Relaxed structures from a DFT study of these cases:
- tetrakis(dimethylamido)zirconium adsorbed on a full inhibitor layer of (dimethylamino)trimethylsilane (bound by SiMe3(NMe2) + H* → SiC3H9* + C2H7N; 2.8 per nm²) on amorphous SiO2 with 4.1 OH per nm²
- the reaction O-H* + Zr(NMe2)4 → O-Zr(NMe2)3* + HNMe2 (Zr(NMe2)4 = tetrakis(dimethylamido)zirconium) at a full inhibitor layer of (dimethylamino)trimethylsilane (bound by SiMe3(NMe2) + H* → SiC3H9* + C2H7N; 2.8 per nm²) on amorphous SiO2 with 4.1 OH per nm²
- the reaction O-[C3H9Si]* + Zr(NMe2)4 → O-Zr(NMe2)3* + [C3H9Si]NMe2 (Zr(NMe2)4 = tetrakis(dimethylamido)zirconium) at a full inhibitor layer of (dimethylamino)trimethylsilane (bound by SiMe3(NMe2) + H* → SiC3H9* + C2H7N; 2.8 per nm²) on amorphous SiO2 with 4.1 OH per nm²
- tetrakis(dimethylamido)zirconium adsorbed on a full inhibitor layer of (dimethylamino)trimethylsilane (bound by SiMe3(NMe2) + H* → SiC3H9* + C2H7N; 2.8 per nm²), less one molecule per cell, on amorphous SiO2 with 4.1 OH per nm²
- the reaction O-H* + Zr(NMe2)4 → O-Zr(NMe2)3* + HNMe2 (Zr(NMe2)4 = tetrakis(dimethylamido)zirconium) at a full inhibitor layer of (dimethylamino)trimethylsilane (bound by SiMe3(NMe2) + H* → SiC3H9* + C2H7N; 2.8 per nm²), less one molecule per cell, on amorphous SiO2 with 4.1 OH per nm²
- the reaction O-[C3H9Si]* + Zr(NMe2)4 → O-Zr(NMe2)3* + [C3H9Si]NMe2 (Zr(NMe2)4 = tetrakis(dimethylamido)zirconium) at a full inhibitor layer of (dimethylamino)trimethylsilane (bound by SiMe3(NMe2) + H* → SiC3H9* + C2H7N; 2.8 per nm²), less one molecule per cell, on amorphous SiO2 with 4.1 OH per nm²

They can include metastable forms and reference structures, such as a clean host or a free molecule. Learned potentials proposed many of the starting structures, and made any amorphous part.

A slab (C12H44O60Si33), relaxed in r2SCAN+rVV10 with the first 34 atoms held:
149
Lattice="12.0481 0 0 -0.1842 12.0409 0 0 0 27.5" pbc="T T F"
H 6.495 8.504 6
H 1.397 2.37 6.221
H 5.891 4.253 6.189
H 11.44 11.547 6.235
O 0.269 11.591 6.618
O 0.771 2.226 6.933
O 8.161 3.645 7.092
H 10.633 4.226 7.212
Si 6.606 3.958 7.436
Si 6.571 8.685 7.449
Si 0.771 0.764 7.654
O 7.192 10.182 7.743
H 2.94 4.14 7.884
Si 9.444 3.98 8.027
O 5.941 2.668 8.148
O 7.549 7.546 8.092
O 5.076 8.57 8.086
O 2.237 0.405 8.21
O 6.488 5.182 8.481
O 9.145 0.083 8.704
O 11.695 0.874 8.784
O 9.067 5.368 8.81
O 3.884 10.753 8.875
O 9.703 2.679 8.951
Si 7.654 6.183 8.968
Si 7.948 10.878 9
Si 3.326 0.06 9.347
Si 10.2 1.178 9.301
Si 4.285 9.267 9.312
O 8.806 9.659 9.647
O 2.968 8.441 9.835
O 6.863 11.426 10.101
O 5.329 9.28 10.562
O 2.308 11.819 10.685
Si 3.012 4.301 9.328
O 3.032 5.896 9.46
O 4.47 1.161 9.66
Si 5.357 2.514 9.656
O 4.371 3.738 9.993
O 1.79 3.612 10.146
O 7.321 6.466 10.516
Si 2.858 7.022 10.574
O 6.55 2.631 10.75
O 10.344 1.092 10.909
Si 9.187 9.498 11.224
O 1.408 6.767 11.269
O 10.652 10.077 11.516
O 11.75 3.257 11.59
O 4.132 7.038 11.59
Si 1.323 3.318 11.672
O 9.03 7.98 11.731
Si 7.095 11.501 11.715
O 9.048 3.182 11.753
Si 10.452 2.356 11.92
Si 4.996 8.391 11.922
Si 7.596 2.466 11.971
Si 7.701 7.075 11.958
Si 1.994 0.301 12.123
O 7.926 0.888 12.071
O 8.15 10.363 12.099
O 2.006 1.935 12.207
O 0.287 11.9 12.36
O 6.428 7.935 12.52
O 1.743 4.574 12.642
Si 1.192 6.111 12.743
O 5.849 11.322 12.733
Si 11.368 10.7 12.823
O 4.032 9.257 12.886
O 8.06 5.914 13
O 2.716 11.598 13.24
O 7.022 2.893 13.422
O 11.744 6.05 13.378
O 0.218 9.465 13.37
O 10.665 1.903 13.457
O 1.915 7.227 13.69
Si 3.368 10.284 13.944
O 10.309 11.362 13.881
H 10.051 3.835 14.191
Si 1.125 8.52 14.325
Si 5.895 11.405 14.38
Si 10.155 0.793 14.54
Si 8.62 5.618 14.489
O 9.261 4.135 14.647
O 6.068 0.911 14.819
Si 7.23 2.038 14.807
H 4.065 3.18 14.79
O 8.617 1.193 14.859
Si 11.327 6.49 14.913
O 9.735 6.751 14.864
O 2.298 9.484 14.865
O 4.505 10.803 14.947
H 1.806 1.141 14.958
H 4.746 4.8 14.998
O 7.114 10.572 14.991
O 0.065 7.856 15.356
C 4.293 3.956 15.526
H 1.207 2.653 15.638
O 7.43 5.673 15.573
O 10.912 0.915 15.942
C 1.56 1.65 15.894
H 3.344 4.296 15.95
H 7.259 4.779 15.911
O 11.736 5.331 15.946
H 9.548 8.907 15.88
H 0.139 10.395 16.034
O 6.915 2.976 16.092
H 6.493 7.748 16.158
H 9.807 10.559 16.446
H 2.491 1.748 16.452
Si 7.429 10.019 16.535
C 9.236 9.646 16.616
Si 0.256 0.698 16.815
Si 5.442 3.335 16.849
H 5.288 8.853 16.842
C 6.339 8.555 16.875
C 0.454 10.924 16.933
H 4.562 1.014 17.105
H 1.522 10.744 17.073
H 10.118 3.145 17.3
H 7.735 0.263 17.522
H 9.176 4.604 17.573
Si 11.54 5.182 17.597
H 9.505 9.277 17.609
H 6.092 5.607 17.671
C 4.774 1.86 17.76
H 1.478 3.68 17.762
H -0.082 10.471 17.769
C 7.038 11.368 17.759
H 5.967 11.564 17.8
C 10.078 4.067 17.881
H 10.212 7.231 17.936
H 6.543 8.152 17.872
C 5.824 4.647 18.113
H 1.877 5.367 18.093
H 11.931 7.585 18.131
H 3.846 2.151 18.262
C 1.129 4.586 18.257
C 11.153 6.847 18.335
H 5.474 1.535 18.532
C 12.019 1.273 18.561
H 11.822 2.334 18.672
H 4.943 4.802 18.742
H 6.641 4.327 18.765
H 7.352 11.061 18.761
H 9.962 3.808 18.937
H 11.17 0.725 18.981
H 0.849 1.026 19.164
H 1.084 4.389 19.331
H 11.039 6.76 19.419

A slab (C20H68N4O60Si33Zr), relaxed in r2SCAN+rVV10 with the first 34 atoms held:
186
Lattice="12.0481 0 0 -0.1842 12.0409 0 0 0 32.5" pbc="T T F"
H 6.495 8.504 6
H 1.397 2.37 6.221
H 5.891 4.253 6.189
H 11.44 11.547 6.236
O 0.269 11.591 6.618
O 0.771 2.226 6.933
O 8.161 3.645 7.092
H 10.633 4.226 7.212
Si 6.606 3.958 7.436
Si 6.571 8.685 7.449
Si 0.771 0.764 7.654
O 7.192 10.182 7.744
H 2.94 4.14 7.884
Si 9.444 3.98 8.027
O 5.941 2.668 8.148
O 7.549 7.546 8.092
O 5.076 8.57 8.086
O 2.237 0.405 8.21
O 6.488 5.182 8.481
O 9.145 0.083 8.704
O 11.695 0.874 8.784
O 9.067 5.368 8.81
O 3.884 10.753 8.875
O 9.703 2.679 8.951
Si 7.654 6.183 8.968
Si 7.948 10.878 9.001
Si 3.326 0.06 9.347
Si 10.2 1.178 9.301
Si 4.285 9.267 9.312
O 8.806 9.659 9.647
O 2.968 8.441 9.835
O 6.863 11.426 10.101
O 5.329 9.28 10.562
O 2.308 11.819 10.685
Si 3.011 4.306 9.322
O 3.057 5.902 9.432
Si 5.349 2.515 9.646
O 4.471 1.159 9.661
O 4.36 3.73 9.997
O 1.777 3.641 10.139
O 7.399 6.407 10.582
Si 2.858 7.015 10.554
O 6.573 2.651 10.695
O 10.315 1.1 10.913
O 1.393 6.76 11.208
Si 9.198 9.473 11.221
O 10.676 10.051 11.469
O 11.743 3.253 11.574
O 4.128 7.024 11.579
Si 1.312 3.34 11.663
Si 7.113 11.486 11.7
O 9.044 3.197 11.78
O 9.016 7.974 11.787
Si 10.449 2.362 11.928
Si 7.576 2.486 11.939
Si 4.966 8.4 11.901
Si 1.981 0.329 12.11
O 7.863 0.902 12.078
Si 7.688 7.062 12.061
O 8.21 10.395 12.091
O 2.012 1.962 12.19
O 0.262 11.95 12.315
O 6.401 7.981 12.494
O 1.713 4.602 12.631
Si 1.151 6.139 12.69
O 5.864 11.173 12.669
O 3.931 9.265 12.795
Si 11.35 10.738 12.767
O 6.966 2.98 13.348
O 7.916 6.097 13.345
O 11.693 6.114 13.295
O 0.237 9.543 13.334
O 2.691 11.64 13.251
O 10.646 1.918 13.466
O 1.884 7.262 13.626
O 10.252 11.388 13.792
Si 3.338 10.291 13.891
H 9.344 3.894 14.031
H 3.832 2.673 14.295
H 4.54 6.918 14.323
Si 1.108 8.559 14.276
Si 5.893 11.385 14.294
Si 10.063 0.798 14.492
O 5.981 0.923 14.52
H 4.564 4.24 14.561
Si 7.119 2.07 14.702
O 8.531 1.267 14.769
O 2.292 9.497 14.844
O 8.932 4.169 14.857
Si 8.465 5.743 14.882
Si 11.388 6.478 14.875
H 6.178 7.323 14.894
O 4.534 10.726 14.864
O 7.149 10.738 15.034
H 1.597 1.243 15.06
C 3.997 3.442 15.053
O 9.814 6.656 15.051
C 5.128 7.324 15.155
H 3.017 3.838 15.323
O 0.038 7.907 15.286
H 4.808 8.347 15.334
H 9.715 9.885 15.65
H 0.802 2.682 15.703
O 0.037 5.364 15.81
O 10.738 0.799 15.936
H 2.85 6.21 15.926
C 1.268 1.733 15.982
O 6.574 2.827 16.019
H 5.1 5.577 16.119
H 0.075 10.363 16.055
H 3.942 0.444 16.195
O 7.566 5.994 16.177
H 8.947 8.462 16.336
N 4.906 6.542 16.38
Si 4.961 2.724 16.489
C 9.142 9.521 16.505
H 2.157 1.947 16.567
Si 7.586 10.503 16.631
C 3.481 6.627 16.719
H 3.218 7.678 16.836
Si 0.049 0.647 16.861
C 0.409 10.911 16.935
C 4.431 0.999 16.99
H 1.496 10.819 16.994
H 5.988 8.665 17.089
H 5.21 10.229 17.221
H 5.288 0.411 17.319
H 8.974 0.558 17.314
H 2.221 4.199 17.328
H 10.449 3.54 17.429
H 9.767 9.618 17.391
C 6.13 9.685 17.447
Si 0.039 5.314 17.481
C 8.068 0.03 17.601
H 7.245 0.742 17.554
H 9.614 5.061 17.596
H 3.288 6.113 17.655
H 3.749 1.058 17.842
H 11.654 7.773 17.79
H -0.018 10.405 17.803
H 7.681 3.131 17.871
C 10.494 4.513 17.924
H 1.304 7.379 17.948
C 4.744 3.632 18.091
C 1.445 4.261 18.084
H 4.782 4.721 18.132
H 9.618 7.085 18.097
Zr 6.788 6.266 18.188
C 0.297 7.027 18.176
H 1.134 3.247 18.329
H 3.748 3.376 18.454
H 6.257 9.661 18.527
C 11.674 1.12 18.613
H 4.345 8.369 18.627
H 11.28 2.125 18.746
H 7.983 11.77 18.651
H 5.442 3.239 18.826
C 7.821 3.309 18.934
H 10.925 0.416 18.987
H 10.406 4.361 19.001
H 1.888 4.705 18.98
C 9.348 7.537 19.05
H 9.853 8.511 19.1
H 0.511 1.011 19.248
H 8.836 2.987 19.197
N 7.918 7.674 19.173
N 7.611 4.699 19.276
H 0.198 6.994 19.265
H 7.146 2.641 19.496
N 5.149 6.61 19.475
H 3.179 7.39 19.534
C 4.227 7.725 19.495
H 9.773 6.915 19.855
H 7.978 9.52 20.192
C 7.595 8.494 20.316
H 4.376 8.351 20.392
H 6.52 8.541 20.477
H 5.476 4.884 20.641
H 3.808 5.469 20.643
C 4.865 5.783 20.634
C 8.02 4.903 20.654
H 9.092 4.687 20.789
H 7.827 5.921 20.987
H 8.057 8.103 21.237
H 7.481 4.222 21.331
H 5.038 6.327 21.576

A slab (C18H61N3O60Si33Zr), relaxed in r2SCAN+rVV10 with the first 34 atoms held:
176
Lattice="12.0481 0 0 -0.1842 12.0409 0 0 0 32.5" pbc="T T F"
H 6.495 8.504 6
H 1.397 2.37 6.221
H 5.891 4.253 6.189
H 11.44 11.547 6.236
O 0.269 11.591 6.618
O 0.771 2.226 6.933
O 8.161 3.645 7.092
H 10.633 4.226 7.212
Si 6.606 3.958 7.436
Si 6.571 8.685 7.449
Si 0.771 0.764 7.654
O 7.192 10.182 7.744
H 2.94 4.14 7.884
Si 9.444 3.98 8.027
O 5.941 2.668 8.148
O 7.549 7.546 8.092
O 5.076 8.57 8.086
O 2.237 0.405 8.21
O 6.488 5.182 8.481
O 9.145 0.083 8.704
O 11.695 0.874 8.784
O 9.067 5.368 8.81
O 3.884 10.753 8.875
O 9.703 2.679 8.951
Si 7.654 6.183 8.968
Si 7.948 10.878 9.001
Si 3.326 0.06 9.347
Si 10.2 1.178 9.301
Si 4.285 9.267 9.312
O 8.806 9.659 9.647
O 2.968 8.441 9.835
O 6.863 11.426 10.101
O 5.329 9.28 10.562
O 2.308 11.819 10.685
Si 3.023 4.304 9.324
O 3.081 5.9 9.424
Si 5.357 2.509 9.648
O 4.473 1.156 9.661
O 4.37 3.726 10.002
O 1.788 3.65 10.148
Si 2.872 7.012 10.545
O 7.378 6.416 10.573
O 6.583 2.631 10.698
O 10.321 1.091 10.913
O 1.407 6.761 11.191
Si 9.176 9.47 11.229
O 10.648 10.055 11.492
O 11.748 3.237 11.572
O 4.131 7.026 11.578
Si 1.314 3.338 11.667
Si 7.099 11.487 11.699
O 9.061 3.184 11.787
O 8.998 7.967 11.788
Si 10.461 2.344 11.941
Si 7.598 2.467 11.936
Si 4.963 8.4 11.911
Si 1.982 0.325 12.107
O 7.893 0.885 12.081
Si 7.661 7.064 12.052
O 8.168 10.372 12.097
O 2.016 1.959 12.192
O 0.261 11.948 12.307
O 6.389 7.983 12.519
O 1.68 4.606 12.641
O 5.817 11.242 12.647
Si 1.139 6.151 12.668
O 3.955 9.247 12.847
Si 11.359 10.733 12.772
O 11.651 6.188 13.197
O 2.697 11.608 13.222
O 7.862 6.066 13.311
O 0.264 9.54 13.311
O 6.996 2.94 13.352
O 10.671 1.902 13.481
O 1.878 7.248 13.63
O 10.293 11.374 13.839
Si 3.337 10.286 13.917
H 9.378 3.958 14.131
H 3.95 2.423 14.22
H 4.566 4.077 14.209
Si 1.11 8.553 14.271
Si 5.882 11.387 14.279
Si 10.111 0.789 14.533
O 6.029 0.903 14.619
Si 7.172 2.052 14.715
H 1.382 0.467 14.772
O 8.58 1.252 14.808
C 4.062 3.324 14.824
Si 11.319 6.517 14.777
O 8.907 4.25 14.919
Si 8.41 5.813 14.854
O 2.279 9.496 14.868
O 7.156 10.655 14.905
O 4.514 10.777 14.888
H 3.063 3.7 15.046
O 9.753 6.746 14.953
H 1.206 2.135 15.28
O 0.009 7.904 15.254
C 1.433 1.129 15.637
O 11.952 5.324 15.648
H 9.788 9.915 15.745
O 10.782 0.801 15.992
H 2.462 1.098 15.99
O 6.673 2.888 15.991
O 7.513 6.146 16.142
H -0.087 10.072 16.299
Si 5.053 3.038 16.372
H 6.1 8.294 16.367
H 9.11 8.416 16.357
C 9.157 9.489 16.526
Si 7.499 10.291 16.497
Si 0.147 0.486 16.806
H 5.285 5.411 16.767
H 4.476 0.66 16.934
H 5.143 9.662 16.917
H 2.478 4.686 16.979
C 6.113 9.175 17.022
H 1.61 3.163 17.126
C 0.232 10.713 17.117
Si 0.151 5.183 17.283
H 1.299 10.534 17.284
H 6.853 0.443 17.357
H 8.614 0.377 17.377
H 10.55 3.39 17.428
C 5.063 4.562 17.421
C 4.497 1.621 17.452
C 1.681 4.174 17.518
H 9.642 9.666 17.485
C 7.523 11.835 17.546
H 1.48 7.208 17.648
H 4.127 7.423 17.571
H 9.786 4.936 17.674
H 3.497 1.822 17.845
H 11.832 7.621 17.762
H 7.747 3.303 17.888
C 10.676 4.357 17.92
H 4.151 4.765 17.968
C 0.514 6.858 18.02
H 11.746 10.385 18.011
H 6.208 8.872 18.064
H 5.837 4.398 18.176
Zr 7.11 6.392 18.224
H 5.168 1.533 18.31
C 0.057 1.24 18.507
H 0.05 2.324 18.551
H 1.967 4.117 18.571
H 9.985 6.792 18.64
H 7.492 11.552 18.603
C 4.097 7.337 18.658
H 3.318 6.603 18.913
H 11.2 0.875 19.003
C 7.839 3.418 18.967
H 10.678 4.203 19.001
H 0.911 0.881 19.089
H 0.577 6.797 19.111
H 3.76 8.308 19.056
H 10.223 8.484 19.079
N 5.374 6.95 19.207
H 8.782 2.944 19.267
C 9.667 7.571 19.333
N 8.24 7.768 19.267
H 7.028 2.843 19.447
N 7.809 4.815 19.37
H 8.359 9.769 19.925
H 6.768 8.999 20.119
C 7.842 8.826 20.166
H 9.995 7.268 20.341
C 5.246 6.724 20.632
C 8.227 4.925 20.753
H 9.229 4.493 20.896
H 4.589 5.866 20.851
H 8.259 5.965 21.075
H 6.213 6.527 21.093
H 4.81 7.601 21.135
H 8.102 8.587 21.211
H 7.547 4.378 21.424

A slab (C12H44O60Si33), relaxed in r2SCAN+rVV10 with the first 34 atoms held:
149
Lattice="12.0481 0 0 -0.1842 12.0409 0 0 0 27.5" pbc="T T F"
H 6.495 8.504 6
H 1.397 2.37 6.221
H 5.891 4.253 6.189
H 11.44 11.547 6.235
O 0.269 11.591 6.618
O 0.771 2.226 6.933
O 8.161 3.645 7.092
H 10.633 4.226 7.212
Si 6.606 3.958 7.436
Si 6.571 8.685 7.449
Si 0.771 0.764 7.654
O 7.192 10.182 7.743
H 2.94 4.14 7.884
Si 9.444 3.98 8.027
O 5.941 2.668 8.148
O 7.549 7.546 8.092
O 5.076 8.57 8.086
O 2.237 0.405 8.21
O 6.488 5.182 8.481
O 9.145 0.083 8.704
O 11.695 0.874 8.784
O 9.067 5.368 8.81
O 3.884 10.753 8.875
O 9.703 2.679 8.951
Si 7.654 6.183 8.968
Si 7.948 10.878 9
Si 3.326 0.06 9.347
Si 10.2 1.178 9.301
Si 4.285 9.267 9.312
O 8.806 9.659 9.647
O 2.968 8.441 9.835
O 6.863 11.426 10.101
O 5.329 9.28 10.562
O 2.308 11.819 10.685
Si 3.006 4.3 9.327
O 3.005 5.896 9.462
O 4.467 1.165 9.662
Si 5.352 2.521 9.654
O 4.373 3.749 9.986
O 1.798 3.589 10.142
O 7.299 6.452 10.516
Si 2.841 7.021 10.579
O 6.543 2.647 10.748
O 10.333 1.102 10.909
Si 9.211 9.497 11.218
O 1.397 6.768 11.284
O 10.681 10.043 11.542
O 11.748 3.261 11.56
O 4.134 7.031 11.578
O 9.043 3.196 11.738
Si 1.316 3.308 11.666
O 9.019 7.976 11.697
Si 7.11 11.491 11.718
Si 10.448 2.377 11.919
Si 7.689 7.084 11.937
Si 4.981 8.392 11.909
Si 7.599 2.48 11.958
Si 2 0.285 12.134
O 7.896 0.896 12.068
O 8.194 10.38 12.096
O 1.993 1.921 12.211
O 0.304 11.86 12.383
O 6.422 7.962 12.517
O 1.735 4.563 12.634
Si 1.178 6.097 12.759
O 5.905 11.242 12.773
O 4.02 9.251 12.869
Si 11.379 10.671 12.862
O 8.017 5.974 13.047
O 2.732 11.588 13.254
O 10.671 1.896 13.433
O 7.05 2.907 13.421
O 11.744 6.045 13.421
O 0.216 9.435 13.431
O 1.933 7.199 13.693
O 10.325 11.36 13.91
Si 3.374 10.263 13.951
Si 1.146 8.479 14.36
Si 5.915 11.364 14.416
Si 10.172 0.814 14.526
H 4.2 3.512 14.602
Si 8.347 6.212 14.628
H 5.101 5.028 14.733
H 6.7 7.706 14.74
O 6.039 0.892 14.782
O 8.616 1.186 14.821
Si 7.213 1.994 14.767
H 1.527 2.127 14.756
O 9.737 7.047 14.752
Si 11.255 6.532 14.919
O 2.341 9.425 14.873
O 4.525 10.748 14.955
O 7.123 10.598 15.138
C 4.524 4.291 15.297
O 7.127 7.049 15.3
H 1.018 11.33 15.305
O 8.631 4.855 15.417
O 0.128 7.801 15.418
H 0.71 3.376 15.692
H 7.943 4.228 15.702
H 3.625 4.791 15.671
C 1.29 2.454 15.772
O 10.914 0.998 15.932
O 6.948 2.954 16.045
O 11.42 5.363 16.001
H 9.424 8.88 16.199
H 2.238 2.685 16.261
H 9.977 10.542 16.4
C 1.002 11.522 16.376
Si 0.359 1.106 16.651
Si 5.528 3.601 16.703
H 2.039 11.504 16.72
C 9.292 9.787 16.788
Si 7.55 10.407 16.754
H 0.472 10.694 16.854
H 4.349 1.428 16.982
H 6.29 8.281 17.09
H 10.108 2.977 17.325
H 8.432 0.692 17.37
H 6.635 5.716 17.379
H 6.684 0.478 17.549
H 5.323 9.696 17.537
C 4.618 2.267 17.627
Si 11.15 5.229 17.64
C 6.327 9.261 17.564
C 7.468 12.031 17.668
H 8.947 4.193 17.838
H 9.42 6.994 17.836
H 9.585 9.572 17.819
C 6.069 4.929 17.881
C 9.966 3.835 17.984
H 1.309 4.13 18.013
H 3.699 2.678 18.054
H 11.034 7.671 18.089
H 1.395 5.878 18.241
H 5.19 5.397 18.333
C 10.399 6.805 18.285
C 0.78 4.992 18.421
C 0.162 1.349 18.485
H 5.218 1.887 18.457
H 6.599 9.117 18.614
H 6.678 4.519 18.69
H 7.595 11.825 18.736
H 11.956 2.358 18.793
H 11.44 0.672 18.866
H 1.105 1.076 18.969
H 10.053 3.49 19.018
H 10.254 6.729 19.367
H 0.699 4.857 19.502

A slab (C20H68N4O60Si33Zr), relaxed in r2SCAN+rVV10 with the first 34 atoms held:
186
Lattice="12.0481 0 0 -0.1842 12.0409 0 0 0 32.5" pbc="T T F"
H 6.495 8.504 6
H 1.397 2.37 6.221
H 5.891 4.253 6.189
H 11.44 11.547 6.236
O 0.269 11.591 6.618
O 0.771 2.226 6.933
O 8.161 3.645 7.092
H 10.633 4.226 7.212
Si 6.606 3.958 7.436
Si 6.571 8.685 7.449
Si 0.771 0.764 7.654
O 7.192 10.182 7.744
H 2.94 4.14 7.884
Si 9.444 3.98 8.027
O 5.941 2.668 8.148
O 7.549 7.546 8.092
O 5.076 8.57 8.086
O 2.237 0.405 8.21
O 6.488 5.182 8.481
O 9.145 0.083 8.704
O 11.695 0.874 8.784
O 9.067 5.368 8.81
O 3.884 10.753 8.875
O 9.703 2.679 8.951
Si 7.654 6.183 8.968
Si 7.948 10.878 9.001
Si 3.326 0.06 9.347
Si 10.2 1.178 9.301
Si 4.285 9.267 9.312
O 8.806 9.659 9.647
O 2.968 8.441 9.835
O 6.863 11.426 10.101
O 5.329 9.28 10.562
O 2.308 11.819 10.685
Si 3.011 4.314 9.326
O 2.982 5.906 9.479
O 4.463 1.172 9.665
Si 5.351 2.526 9.654
O 4.384 3.766 9.981
O 1.812 3.586 10.135
O 7.359 6.429 10.538
Si 2.807 7.027 10.603
O 6.547 2.648 10.747
O 10.359 1.128 10.911
Si 9.228 9.523 11.208
O 1.369 6.731 11.329
O 10.684 10.137 11.469
O 11.791 3.299 11.579
O 4.111 7.04 11.594
O 9.065 3.218 11.689
Si 1.365 3.334 11.673
O 9.07 8 11.691
Si 7.12 11.499 11.712
Si 10.478 2.419 11.902
Si 7.628 2.496 11.936
Si 4.99 8.385 11.91
Si 7.752 7.086 11.954
Si 2.033 0.322 12.13
O 7.903 0.906 12.075
O 8.2 10.384 12.095
O 2.048 1.953 12.216
O 0.327 11.938 12.391
O 6.442 7.938 12.488
O 1.836 4.574 12.636
O 5.901 11.229 12.74
Si 1.226 6.085 12.849
Si 11.369 10.755 12.8
O 4.047 9.248 12.894
O 8.16 6.044 13.113
O 2.798 11.633 13.221
O 10.668 1.97 13.432
O 7.127 2.959 13.408
O 0.17 9.503 13.362
O 1.917 7.334 13.64
O -0.089 5.84 13.781
O 10.287 11.424 13.827
Si 3.39 10.296 13.936
Si 1.088 8.573 14.313
H 4.106 2.716 14.431
H 7.309 8.451 14.374
Si 5.934 11.373 14.379
Si 10.196 0.856 14.501
H 4.684 4.386 14.495
O 6.078 0.907 14.689
Si 7.238 2.023 14.741
Si 8.382 6.485 14.683
O 8.06 8.062 14.831
O 2.27 9.547 14.831
O 8.659 1.257 14.868
O 4.552 10.759 14.948
C 4.223 3.586 15.082
O 7.177 10.652 15.075
O 9.898 6.33 15.199
Si 11.507 6.406 15.293
H 3.228 3.923 15.372
O 0.059 7.942 15.377
H 2.141 0.357 15.507
H 7.341 4.686 15.629
O 7.368 5.654 15.621
H 9.83 9.642 15.557
H 1.325 2.911 15.71
H 2.368 6.003 15.759
O 11.018 0.957 15.862
H 3.151 7.596 15.876
O 6.837 2.947 16.01
H 0.967 11.028 16.008
H 4.042 6.151 16.304
C 1.396 11.968 16.341
C 3.048 6.612 16.351
Si 5.251 3.175 16.575
O -0.03 5.703 16.635
C 9.51 9.838 16.577
Si 7.727 10.362 16.636
C 0.93 2.806 16.725
H 10.127 4.213 16.71
H 4.59 0.768 16.845
H 0.195 3.596 16.846
Si 0.255 1.089 16.886
H 6.468 8.218 16.875
H 10.143 10.622 16.993
H 8.574 3.449 17.082
H 9.679 8.92 17.143
H 2.112 11.734 17.132
H 8.574 0.628 17.333
H 1.763 2.993 17.411
H 5.85 5.417 17.437
C 6.546 9.158 17.422
C 4.613 1.665 17.463
C 9.558 3.692 17.477
H 1.533 9.032 17.502
H 5.552 9.609 17.466
H 6.849 0.365 17.619
H 0.006 9.902 17.607
C 7.646 11.934 17.646
H 10.045 2.743 17.695
N 2.575 6.731 17.71
H 3.586 1.871 17.779
C 5.329 4.542 17.821
H 7.795 6.361 17.979
H 3.657 8.51 18.013
H 4.312 4.843 18.083
H 9.425 6.996 18.1
C 0.757 9.361 18.19
H 5.187 1.461 18.369
H 6.85 8.928 18.447
Zr 0.726 6.311 18.538
H 4.522 7.059 18.504
C 3.526 7.521 18.475
C 11.686 0.635 18.589
C 8.666 6.417 18.633
H 11.274 11.61 18.634
H 5.821 4.218 18.74
H 7.855 11.675 18.69
H 10.779 1.169 18.872
N 0.154 8.237 18.873
H 1.202 10.069 18.906
H 11.964 3.301 19.017
Si 9.305 4.711 18.995
H 0.401 0.834 19.348
H 10.405 9.252 19.345
H 2.603 4.136 19.506
H 8.38 6.968 19.531
H 3.182 7.674 19.497
H 7.447 3.191 19.585
N 10.882 4.935 19.828
C 11.22 8.694 19.831
C 11.602 3.657 19.98
C 8.18 3.758 20.162
N 1.712 5.848 20.346
H 10.962 2.874 20.407
C 2.678 4.779 20.39
H 3.712 5.162 20.423
H 10.771 7.861 20.369
H 0.403 3.8 20.646
H 11.676 9.366 20.575
H 8.738 3.027 20.753
H 7.638 4.402 20.857
C 10.635 5.446 21.193
H 9.925 6.273 21.177
H 2.55 4.129 21.274
C 1.831 6.677 21.52
H 1.139 7.521 21.478
H 11.57 5.786 21.637
H 2.849 7.089 21.63
H 10.214 4.661 21.832
H 1.627 6.118 22.451
